Relaxed structures from a DFT study of the aqueous equilibrium [Ti(OH)4(H2O)2] + C6H6O ⇌ [Ti(C6H5O)(OH)3(H2O)] + 2 H2O; ligand, in any protonation state: phenolate

They can include metastable forms and fragments. Learned potentials proposed many of the starting structures.

A dissolved species (6 C, 10 H, 5 O and 1 Ti atoms, singlet), relaxed in B3LYP-D4 in a continuum of water:
22
pbc="F F F"
Ti 1.606 -1.084 1.306
O 0.868 -0.523 -0.291
C -0.244 0.007 -0.836
C -0.142 0.732 -2.036
C -1.288 1.285 -2.613
C -2.54 1.125 -2.006
C -2.638 0.403 -0.811
C -1.5 -0.157 -0.225
H 0.838 0.854 -2.502
H -1.2 1.847 -3.547
H -3.433 1.56 -2.462
H -3.61 0.27 -0.329
H -1.567 -0.726 0.706
O 3.21 -0.248 1.702
O 0.854 0.96 2.07
O 0.559 -1.66 2.699
O 2.208 -2.738 0.791
H 4.037 -0.71 1.49
H 1.261 1.708 1.603
H -0.103 1.094 1.973
H 0.254 -1.073 3.408
H 2.569 -2.928 -0.089

A dissolved species (6 C, 8 H, 4 O and 1 Ti atoms, singlet), relaxed in B3LYP-D4 in a continuum of water:
19
pbc="F F F"
Ti -1.083 1.908 -1.437
O -0.589 0.288 -0.813
C 0.099 -0.502 0.043
C -0.089 -1.891 -0.007
C 0.619 -2.715 0.872
C 1.513 -2.165 1.798
C 1.695 -0.777 1.841
C 0.994 0.059 0.969
H -0.789 -2.309 -0.735
H 0.47 -3.797 0.83
H 2.064 -2.813 2.482
H 2.392 -0.338 2.561
H 1.128 1.143 0.993
O -0.498 3.235 -0.342
O -2.899 1.943 -1.591
O -0.325 2.223 -3.066
H -0.971 3.567 0.439
H -3.503 1.386 -1.073
H -0.228 1.555 -3.764

A dissolved species (6 C, 12 H, 6 O and 1 Ti atoms, singlet), relaxed in B3LYP-D4 in a continuum of water:
25
pbc="F F F"
Ti 1.459 1.436 -0.63
O 1.142 0.319 0.887
C 0.14 -0.461 1.321
C 0.319 -1.857 1.405
C -0.719 -2.673 1.86
C -1.951 -2.121 2.236
C -2.132 -0.736 2.154
C -1.1 0.093 1.702
H 1.28 -2.283 1.109
H -0.565 -3.754 1.919
H -2.76 -2.765 2.589
H -3.087 -0.291 2.446
H -1.238 1.175 1.641
O 0.38 2.942 -0.238
O -0.616 0.338 -1.513
O 2.991 2.007 -0.344
O 2.089 -0.393 -1.706
O 1.356 2.086 -2.759
H -0.577 2.801 -0.307
H -1.109 0.907 -2.124
H -1.249 0.115 -0.809
H 1.333 -0.849 -2.112
H 2.753 -0.295 -2.407
H 1.105 1.421 -3.421
H 0.757 2.838 -2.899

A dissolved species (6 C, 10 H, 5 O and 1 Ti atoms, singlet), relaxed in B3LYP-D4 in a continuum of water:
22
pbc="F F F"
Ti 0.448 -2.431 0.593
O 0.628 -0.472 -0.846
C 0.094 0.773 -0.599
C -0.798 1.369 -1.495
C -1.324 2.63 -1.197
C -0.969 3.287 -0.014
C -0.075 2.676 0.873
C 0.464 1.418 0.586
H -1.074 0.845 -2.414
H -2.021 3.097 -1.898
H -1.385 4.27 0.215
H 0.211 3.181 1.798
H 1.166 0.935 1.267
O -1.03 -1.555 1.226
O 0.321 -3.069 -1.141
O 0.335 -3.967 1.564
O 2.109 -1.822 1.1
H 0.354 -0.804 -1.719
H -1.161 -0.593 1.251
H 0.239 -4.021 -1.304
H 0.98 -4.691 1.511
H 2.489 -1.055 0.643

A dissolved species with 12 outer waters (6 C, 34 H, 17 O and 1 Ti atoms, singlet), relaxed in B3LYP-D4 in a continuum of water:
58
pbc="F F F"
Ti 0.796 -0.741 0.463
O 0.17 -0.374 -1.311
C -1.089 -0.133 -1.743
C -1.37 1.021 -2.494
C -2.676 1.276 -2.921
C -3.715 0.391 -2.61
C -3.432 -0.765 -1.87
C -2.129 -1.03 -1.44
H -0.561 1.715 -2.729
H -2.883 2.179 -3.5
H -4.735 0.597 -2.943
H -4.232 -1.469 -1.625
H -1.903 -1.925 -0.858
O 2.214 0.151 1.209
O -0.238 1.159 0.914
O -0.371 -1.5 1.642
O 1.723 -2.233 -0.094
H 3.173 -0.055 1.053
H 0.147 1.898 0.382
H -1.217 1.215 0.825
H -0.968 -0.981 2.257
H 1.341 -2.809 -0.811
O -1.67 -4.664 -1.186
H -1.593 -4.419 -0.228
H -2.41 -4.136 -1.521
O -2.983 1.193 0.895
H -3.329 0.692 0.135
H -3.451 2.042 0.881
O -2.044 -0.141 3.219
H -2.51 0.347 2.51
H -1.479 0.536 3.669
O 4.837 -0.382 0.715
H 4.637 -0.641 -0.22
H 5.347 0.44 0.649
O 1.089 3.043 -0.563
H 1.578 2.468 -1.2
H 0.558 3.641 -1.11
O -1.278 -4.043 1.429
H -0.955 -3.109 1.519
H -2.076 -4.088 1.976
O -0.412 1.664 4.49
H 0.463 1.781 4.031
H -0.805 2.55 4.512
O 2.237 1.151 -2.252
H 1.447 0.587 -2.068
H 2.177 1.383 -3.192
O 3.816 -1.162 -1.688
H 3.112 -1.623 -1.179
H 3.377 -0.333 -1.977
O 2.011 1.919 3.284
H 2.076 2.771 2.794
H 2.075 1.239 2.57
O 0.708 -3.713 -2.123
H 0.517 -3.074 -2.827
H -0.18 -4.049 -1.837
O 2.15 4.213 1.704
H 1.852 3.833 0.845
H 3.065 4.494 1.551

A dissolved species with 12 outer waters (6 C, 34 H, 17 O and 1 Ti atoms, singlet), relaxed in B3LYP-D4 in a continuum of water:
58
pbc="F F F"
Ti 0.016 -1.611 0.25
O -0.659 -0.912 -1.369
C -1.811 -0.272 -1.686
C -1.776 1.074 -2.081
C -2.964 1.736 -2.401
C -4.192 1.067 -2.332
C -4.222 -0.279 -1.943
C -3.039 -0.95 -1.621
H -0.816 1.592 -2.122
H -2.929 2.786 -2.702
H -5.119 1.589 -2.58
H -5.175 -0.812 -1.889
H -3.052 -1.998 -1.311
O 1.601 -0.8 0.859
O -0.83 0.173 1.173
O -1.075 -2.501 1.38
O 0.844 -3.09 -0.484
H 2.453 -1.286 0.705
H -0.472 1.065 0.924
H -1.811 0.279 1.179
H -1.78 -2.123 1.97
H 1.548 -2.984 -1.169
O 2.46 -4.361 1.353
H 2.677 -5.251 1.04
H 1.788 -4.019 0.715
O 2.908 -2.499 -2.238
H 2.477 -1.714 -2.658
H 3.202 -3.07 -2.962
O 2.108 1.337 -0.836
H 2 0.928 -1.721
H 1.954 0.589 -0.208
O -3.533 0.738 1.253
H -3.288 1.691 1.119
H -3.904 0.447 0.404
O -3.087 -1.486 2.894
H -2.802 -1.225 3.783
H -3.306 -0.643 2.439
O 3.926 -2.179 0.355
H 3.599 -3.014 0.757
H 3.729 -2.29 -0.6
O 0.079 2.634 0.508
H 0.71 2.304 -0.172
H 0.667 2.893 1.263
O 1.93 3.113 2.472
H 1.936 2.183 2.807
H 2.675 3.146 1.829
O 3.811 3.09 0.393
H 3.301 2.433 -0.139
H 4.655 2.657 0.589
O -2.611 3.252 0.779
H -2.657 3.857 1.534
H -1.649 3.089 0.639
O 1.807 0.465 3.25
H 2.619 0.127 3.656
H 1.732 -0.02 2.386
O 1.481 -0.31 -3.001
H 0.648 -0.539 -2.523
H 1.22 -0.095 -3.908

A dissolved species with 12 outer waters (6 C, 32 H, 16 O and 1 Ti atoms, singlet), relaxed in B3LYP-D4 in a continuum of water:
55
pbc="F F F"
Ti 1.13 -0.56 -1.045
O 1.86 -2.133 -0.451
C 1.805 -2.825 0.716
C 0.8 -3.785 0.912
C 0.744 -4.49 2.116
C 1.682 -4.246 3.128
C 2.687 -3.292 2.921
C 2.753 -2.579 1.721
H 0.069 -3.96 0.12
H -0.043 -5.233 2.268
H 1.634 -4.799 4.069
H 3.425 -3.096 3.704
H 3.527 -1.828 1.552
O 1.689 0.798 0.015
O -0.68 -0.739 -0.924
O 1.611 -0.195 -2.755
H 1.54 0.828 1.005
H -1.158 -0.976 -0.063
H 1.265 -0.75 -3.515
O -2.814 1.451 1.501
H -2.586 1.674 0.562
H -3.734 1.729 1.629
O 1.182 0.898 2.63
H 1.935 1.162 3.18
H 0.497 1.623 2.732
O -0.017 4.819 1.109
H -0.762 5.399 0.888
H 0.178 4.324 0.279
O 0.464 -1.66 -4.671
H 0.495 -1.259 -5.553
H -0.448 -1.465 -4.325
O 0.551 3.138 -0.975
H 0.669 3.021 -1.949
H 1.027 2.37 -0.582
O -0.219 -1.342 3.415
H 0.367 -0.584 3.179
H 0.357 -2.123 3.406
O 0.755 2.36 -3.623
H 1.1 1.477 -3.364
H -0.198 2.201 -3.8
O -1.978 -1.208 1.31
H -2.373 -0.318 1.455
H -1.341 -1.322 2.059
O -1.878 1.808 -1.029
H -1.08 2.386 -0.945
H -1.491 0.903 -1.042
O -0.73 2.747 2.816
H -0.509 3.507 2.225
H -1.515 2.322 2.4
O -1.883 -1.03 -3.449
H -1.527 -1.002 -2.533
H -2.019 -0.083 -3.673
O -2.003 1.76 -3.767
H -2.115 1.898 -2.794
H -2.702 2.277 -4.195

A dissolved species with 12 outer waters (6 C, 32 H, 16 O and 1 Ti atoms, singlet), relaxed in B3LYP-D4 in a continuum of water:
55
pbc="F F F"
Ti 1.176 0.109 0.29
O 1.635 -1.664 0.593
C 2.772 -2.406 0.636
C 2.734 -3.745 0.216
C 3.897 -4.518 0.262
C 5.101 -3.968 0.72
C 5.132 -2.632 1.137
C 3.975 -1.849 1.1
H 1.793 -4.165 -0.144
H 3.862 -5.56 -0.067
H 6.007 -4.576 0.752
H 6.066 -2.192 1.497
H 3.99 -0.807 1.429
O 1.594 1.114 1.721
O -0.598 0.234 -0.061
O 2.111 0.737 -1.14
H 0.883 1.625 2.216
H -1.315 -0.283 0.436
H 1.812 0.474 -2.059
O 1.106 0.09 -3.549
H 1.433 0.64 -4.277
H 0.194 0.423 -3.359
O -0.571 -3.117 1.63
H 0.21 -2.633 1.285
H -0.349 -3.323 2.551
O -0.624 3.668 -2.158
H -0.83 4.464 -2.672
H 0.356 3.68 -1.999
O 1.994 3.479 -1.475
H 2.1 2.507 -1.336
H 2.657 3.712 -2.142
O -1.511 2.864 0.329
H -1.191 1.944 0.196
H -1.259 3.316 -0.509
O -4.195 2.359 0.299
H -3.232 2.587 0.36
H -4.375 1.832 1.093
O -4.063 0.725 -1.946
H -4.146 1.324 -1.165
H -3.133 0.837 -2.246
O -2.386 -1.116 1.267
H -3.102 -1.376 0.631
H -1.842 -1.923 1.448
O -4.304 -1.623 -0.589
H -4.215 -0.809 -1.154
H -4.073 -2.363 -1.17
O -2.487 0.737 3.293
H -2.531 0.265 4.138
H -2.492 0.031 2.602
O -1.326 1.006 -2.614
H -1.145 1.972 -2.562
H -1.08 0.678 -1.717
O -0.394 2.494 2.862
H -1.096 1.842 3.101
H -0.73 2.876 2.022

A dissolved species with 12 outer waters (6 C, 36 H, 18 O and 1 Ti atoms, singlet), relaxed in B3LYP-D4 in a continuum of water:
61
pbc="F F F"
Ti 0.466 -0.508 0.584
O -1.371 -1.002 1.079
C -1.962 -2.193 1.3
C -1.487 -3.063 2.299
C -2.11 -4.296 2.51
C -3.211 -4.681 1.735
C -3.69 -3.813 0.746
C -3.075 -2.576 0.528
H -0.625 -2.761 2.898
H -1.73 -4.964 3.288
H -3.692 -5.648 1.901
H -4.55 -4.1 0.135
H -3.44 -1.896 -0.246
O 0.93 -2.226 0.143
O -0.821 -0.433 -1.608
O 1.744 0.372 -0.469
O 1.21 -0.298 2.217
O -0.438 1.57 0.68
H 0.336 -2.964 -0.149
H -1.704 -0.597 -1.24
H -0.831 0.518 -1.878
H 1.756 0.372 -1.447
H 0.818 0.278 2.927
H -0.61 1.939 -0.225
H -1.269 1.633 1.2
O -0.385 -2.628 -3.201
H -0.59 -1.765 -2.767
H -0.897 -2.652 -4.023
O -2.327 1.027 2.582
H -2.148 0.175 2.114
H -3.289 1.105 2.663
O 1.204 3.217 2.217
H 0.628 2.707 1.604
H 1.242 4.124 1.835
O 3.361 2.158 0.75
H 2.725 2.515 1.409
H 2.824 1.471 0.274
O -0.706 2.278 -1.902
H -1.406 2.838 -2.268
H 0.155 2.595 -2.299
O 1.549 5.634 0.885
H 0.75 5.959 0.445
H 2.09 5.224 0.167
O 1.675 2.944 -2.938
H 2.044 2.042 -3.009
H 2.222 3.402 -2.255
O 2.284 -2.444 -2.329
H 1.464 -2.688 -2.805
H 1.963 -2.321 -1.407
O 3.086 4.224 -0.942
H 3.292 3.459 -0.332
H 3.942 4.601 -1.195
O 0.054 1.388 4.037
H -0.856 1.33 3.673
H 0.428 2.193 3.623
O 2.108 0.12 -3.292
H 1.29 0.049 -3.808
H 2.285 -0.808 -2.991
O -0.591 -4.228 -0.968
H -1.492 -4.143 -0.616
H -0.619 -3.763 -1.837

A dissolved species with 12 outer waters (6 C, 36 H, 18 O and 1 Ti atoms, singlet), relaxed in B3LYP-D4 in a continuum of water:
61
pbc="F F F"
Ti -0.149 0.401 0.326
O -1.946 -0.254 0.309
C -2.578 -1.41 0.607
C -3.362 -1.499 1.771
C -4.02 -2.692 2.078
C -3.904 -3.808 1.239
C -3.121 -3.718 0.083
C -2.46 -2.529 -0.239
H -3.446 -0.625 2.42
H -4.629 -2.751 2.985
H -4.42 -4.739 1.485
H -3.024 -4.581 -0.581
H -1.854 -2.451 -1.143
O 0.494 -1.356 0.687
O -0.384 -0.301 -2.141
O 1.505 0.972 -0.322
O -0.12 1.159 1.978
O -1.015 2.191 -0.574
H -0.151 -2.054 0.89
H -1.305 -0.044 -2.362
H 0.203 0.235 -2.728
H 2.063 0.559 -1.025
H 0.57 1.835 2.236
H -0.389 2.944 -0.494
H -1.883 2.48 -0.171
O -3.339 2.809 0.572
H -3.551 3.754 0.598
H -3.128 2.561 1.509
O 3.493 0.976 1.572
H 2.781 1.023 0.888
H 3.28 0.128 2.03
O 1.782 2.993 2.547
H 2.525 2.37 2.385
H 1.686 3.46 1.689
O -2.522 1.939 3.021
H -1.63 1.643 2.709
H -2.345 2.643 3.662
O 5.349 0.408 -0.386
H 5.84 1.216 -0.598
H 4.773 0.65 0.382
O 1.312 3.686 -0.162
H 1.786 4.253 -0.788
H 1.605 2.761 -0.348
O 1.449 1.035 -3.686
H 1.487 0.704 -4.595
H 2.205 0.605 -3.221
O 3.246 -0.243 -2.067
H 2.971 -1.141 -1.746
H 4.058 -0.006 -1.557
O 2.508 -1.415 2.556
H 3.055 -2.19 2.357
H 1.778 -1.441 1.888
O -3.103 0.366 -2.17
H -2.859 0.313 -1.221
H -3.242 1.311 -2.334
O 0.194 -2.862 -2.951
H 0.462 -2.803 -3.88
H -0.082 -1.944 -2.705
O 2.238 -2.573 -1.075
H 1.605 -2.809 -1.79
H 1.659 -2.147 -0.399
